Relaxed structures: Pm-3m MgAg(100) on I4/mmm NbGa3(112)

5 cells of MgAg(100) on 2 of NbGa3(112), with [02-1] along [1-31]; the film is strained by +2.9% and −1.8% in the plane and −0.5% along its normal. The learned potential PET-MAD placed the film on the substrate, for up to three pairs of terminations. DFT then relaxed up to 6 Å on each side of the interface, with the rest of the substrate held and the rest of the film rigid, and the same atoms of each slab alone.

The interface (20 Ag, 36 Ga, 20 Mg and 12 Nb atoms), relaxed in r2SCAN+rVV10:
88
Lattice="5.1008 5.3442 0 -5.1008 5.3442 0 0 0 38.4" pbc="T T F"
Ga -1.887 5.339 6.589
Ga 3.213 5.339 6.589
Ga 0.658 1.387 6.943
Ga 0.656 3.962 6.949
Ga 0.658 6.732 6.943
Ga 0.656 9.306 6.949
Nb -1.865 2.669 7.112
Nb -1.865 8.014 7.112
Ga -3.027 4.025 9.227
Ga 2.073 4.025 9.227
Nb -0.501 5.342 9.248
Nb 4.6 5.342 9.248
Ga -3.029 6.655 9.224
Ga 2.072 6.655 9.224
Ga -0.408 2.669 9.261
Ga -0.408 8.013 9.261
Nb 0.901 2.672 11.537
Ga -1.649 4.008 11.537
Ga 3.452 4.008 11.537
Ga -4.199 5.344 11.537
Ga 0.901 5.344 11.537
Ga -1.649 6.68 11.537
Ga 3.452 6.68 11.537
Nb 0.901 8.016 11.537
Ga -0.255 1.323 13.823
Ga 2.286 2.668 13.846
Ga -0.258 4.02 13.816
Nb -2.811 5.344 13.804
Nb 2.29 5.34 13.796
Ga -0.258 6.667 13.81
Ga 2.292 8.015 13.829
Ga -0.259 9.364 13.82
Ga 1.12 1.349 16.131
Nb -1.428 2.676 16.098
Ga 1.12 3.986 16.114
Ga -1.475 5.339 16.108
Ga 3.595 5.349 16.106
Ga 1.101 6.695 16.1
Nb -1.406 8.016 16.124
Ga 1.108 9.336 16.124
Nb -0.041 5.316 18.3
Nb 5.019 5.369 18.282
Ga 2.489 6.707 18.333
Ga 2.496 3.96 18.351
Ga -2.648 4.082 18.422
Ga -2.523 6.604 18.419
Ga -0.179 2.666 18.547
Ga -0.08 8.017 18.641
Ag 1.447 2.3 20.55
Ag 2.529 5.362 20.535
Ag -1.499 3.409 20.714
Ag -0.601 6.504 20.782
Ag 0.566 9.596 20.75
Mg -0.539 1.112 22.095
Mg 0.533 4.418 22.208
Mg 1.57 7.479 22.227
Mg -1.597 8.665 22.201
Mg -2.617 5.476 22.263
Ag 1.463 2.244 23.745
Ag -1.522 3.281 23.738
Ag 2.571 5.423 23.794
Ag -0.54 6.53 23.788
Ag 0.479 9.671 23.776
Mg -0.53 1.154 25.41
Mg 0.49 4.361 25.41
Mg -2.57 5.43 25.41
Mg 1.51 7.567 25.41
Mg -1.55 8.636 25.41
Ag 1.51 2.223 27.045
Ag -1.55 3.292 27.045
Ag 2.53 5.43 27.045
Ag -0.53 6.498 27.045
Ag 0.49 9.705 27.045
Mg -0.53 1.153 28.633
Mg 0.49 4.36 28.633
Mg -2.57 5.428 28.633
Mg 1.51 7.566 28.633
Mg -1.55 8.635 28.633
Ag 1.51 2.223 30.291
Ag -1.55 3.292 30.291
Ag 2.531 5.43 30.291
Ag -0.53 6.499 30.291
Ag 0.49 9.705 30.291
Mg -0.531 1.154 31.827
Mg 0.49 4.36 31.827
Mg -2.571 5.429 31.827
Mg 1.51 7.567 31.827
Mg -1.551 8.636 31.827

The strained slab of Pm-3m MgAg(100) alone (20 Ag and 20 Mg atoms), relaxed in r2SCAN+rVV10:
40
Lattice="5.1008 5.3442 0 -5.1008 5.3442 0 0 0 25.6" pbc="T T F"
Ag 1.506 2.22 7.207
Ag -1.554 3.289 7.207
Ag 2.526 5.426 7.207
Ag -0.534 6.495 7.207
Ag 0.486 9.702 7.207
Mg -0.534 1.151 8.758
Mg 0.486 4.357 8.758
Mg -2.574 5.426 8.758
Mg 1.506 7.564 8.758
Mg -1.554 8.633 8.758
Ag 1.506 2.22 10.387
Ag -1.554 3.289 10.387
Ag 2.526 5.426 10.387
Ag -0.534 6.495 10.387
Ag 0.486 9.702 10.387
Mg -0.534 1.151 11.985
Mg 0.486 4.357 11.985
Mg -2.574 5.426 11.985
Mg 1.507 7.564 11.985
Mg -1.554 8.633 11.985
Ag 1.507 2.22 13.62
Ag -1.554 3.288 13.62
Ag 2.527 5.426 13.62
Ag -0.534 6.495 13.62
Ag 0.486 9.701 13.62
Mg -0.534 1.15 15.208
Mg 0.486 4.356 15.208
Mg -2.574 5.425 15.208
Mg 1.506 7.563 15.208
Mg -1.554 8.631 15.208
Ag 1.507 2.22 16.866
Ag -1.554 3.289 16.866
Ag 2.527 5.426 16.866
Ag -0.533 6.495 16.866
Ag 0.487 9.702 16.866
Mg -0.534 1.15 18.403
Mg 0.486 4.357 18.403
Mg -2.575 5.426 18.403
Mg 1.506 7.563 18.403
Mg -1.554 8.632 18.403

The interface (20 Ag, 36 Ga, 20 Mg and 12 Nb atoms), relaxed in r2SCAN+rVV10:
88
Lattice="5.1008 5.3442 0 -5.1008 5.3442 0 0 0 40.32" pbc="T T F"
Ga -1.887 5.339 7.393
Ga 3.213 5.339 7.393
Ga 0.658 1.387 7.747
Ga 0.658 6.732 7.747
Ga 0.656 3.962 7.753
Ga 0.656 9.306 7.753
Nb -1.865 2.669 7.917
Nb -1.865 8.014 7.917
Ga -3.027 4.025 10.031
Ga 2.073 4.025 10.031
Ga -3.029 6.655 10.029
Ga 2.072 6.655 10.029
Ga -0.408 2.669 10.065
Nb -0.501 5.342 10.052
Nb 4.6 5.342 10.052
Ga -0.408 8.013 10.065
Nb 0.901 2.672 12.342
Ga -1.649 4.008 12.342
Ga 3.452 4.008 12.342
Ga -4.199 5.344 12.342
Ga 0.901 5.344 12.342
Ga -1.649 6.68 12.342
Ga 3.452 6.68 12.342
Nb 0.901 8.016 12.342
Ga -0.256 1.322 14.625
Ga 2.288 2.669 14.645
Ga -0.26 4.02 14.622
Nb -2.81 5.345 14.61
Nb 2.289 5.34 14.604
Ga -0.259 6.665 14.619
Ga 2.285 8.016 14.634
Ga -0.256 9.363 14.626
Ga 1.12 1.351 16.933
Nb -1.425 2.674 16.886
Ga 1.117 3.99 16.915
Ga -1.498 5.338 16.933
Ga 3.597 5.346 16.916
Ga 1.105 6.696 16.914
Nb -1.408 8.013 16.916
Ga 1.112 9.332 16.939
Nb -0.032 5.319 19.11
Nb 5.013 5.371 19.098
Ga 2.507 3.991 19.168
Ga -2.627 4.07 19.235
Ga -2.539 6.619 19.211
Ga 2.487 6.7 19.154
Ga -0.152 2.673 19.329
Ga -0.117 8.02 19.448
Mg 1.437 2.172 21.583
Mg 2.559 5.398 21.577
Mg -1.503 3.315 21.696
Mg 0.567 9.584 21.735
Mg -0.584 6.477 21.768
Ag -0.539 1.081 23.252
Ag 0.562 4.345 23.25
Ag -1.611 8.601 23.315
Ag -2.596 5.415 23.412
Ag 1.579 7.5 23.354
Mg 1.485 2.196 24.891
Mg -1.508 3.258 24.884
Mg 2.55 5.388 24.901
Mg -0.506 6.469 24.905
Mg 0.476 9.633 24.905
Ag -0.52 1.113 26.509
Ag 0.5 4.319 26.509
Ag -2.561 5.388 26.509
Ag 1.52 7.526 26.509
Ag -1.541 8.595 26.509
Mg 1.52 2.182 28.144
Mg -1.541 3.25 28.144
Mg 2.54 5.388 28.144
Mg -0.52 6.457 28.144
Mg 0.5 9.664 28.144
Ag -0.522 1.114 29.749
Ag 0.498 4.321 29.749
Ag -2.563 5.39 29.749
Ag 1.518 7.527 29.749
Ag -1.543 8.596 29.749
Mg 1.519 2.181 31.404
Mg -1.542 3.249 31.404
Mg 2.539 5.387 31.404
Mg -0.521 6.456 31.404
Mg 0.499 9.662 31.404
Ag -0.522 1.112 32.933
Ag 0.498 4.319 32.933
Ag -2.562 5.388 32.933
Ag 1.518 7.525 32.933
Ag -1.542 8.594 32.933

The strained slab of Pm-3m MgAg(100) alone (20 Ag and 20 Mg atoms), relaxed in r2SCAN+rVV10:
40
Lattice="5.1008 5.3442 0 -5.1008 5.3442 0 0 0 25.6" pbc="T T F"
Mg 1.533 2.179 7.197
Mg -1.527 3.248 7.197
Mg 2.55 5.391 7.197
Mg -0.511 6.455 7.2
Mg 0.509 9.662 7.194
Ag -0.507 1.109 8.717
Ag 0.513 4.316 8.717
Ag -2.552 5.382 8.717
Ag 1.53 7.529 8.716
Ag -1.531 8.598 8.716
Mg 1.532 2.179 10.357
Mg -1.529 3.248 10.358
Mg 2.55 5.389 10.358
Mg -0.51 6.456 10.356
Mg 0.51 9.662 10.359
Ag -0.51 1.111 11.988
Ag 0.51 4.318 11.988
Ag -2.55 5.387 11.988
Ag 1.531 7.525 11.988
Ag -1.53 8.593 11.988
Mg 1.531 2.18 13.623
Mg -1.53 3.249 13.623
Mg 2.551 5.387 13.623
Mg -0.51 6.456 13.623
Mg 0.51 9.662 13.623
Ag -0.512 1.113 15.228
Ag 0.508 4.32 15.228
Ag -2.552 5.388 15.228
Ag 1.528 7.526 15.228
Ag -1.532 8.595 15.228
Mg 1.53 2.179 16.883
Mg -1.531 3.248 16.883
Mg 2.55 5.386 16.883
Mg -0.511 6.455 16.883
Mg 0.509 9.661 16.883
Ag -0.511 1.111 18.412
Ag 0.509 4.318 18.412
Ag -2.551 5.386 18.412
Ag 1.529 7.524 18.412
Ag -1.531 8.593 18.412
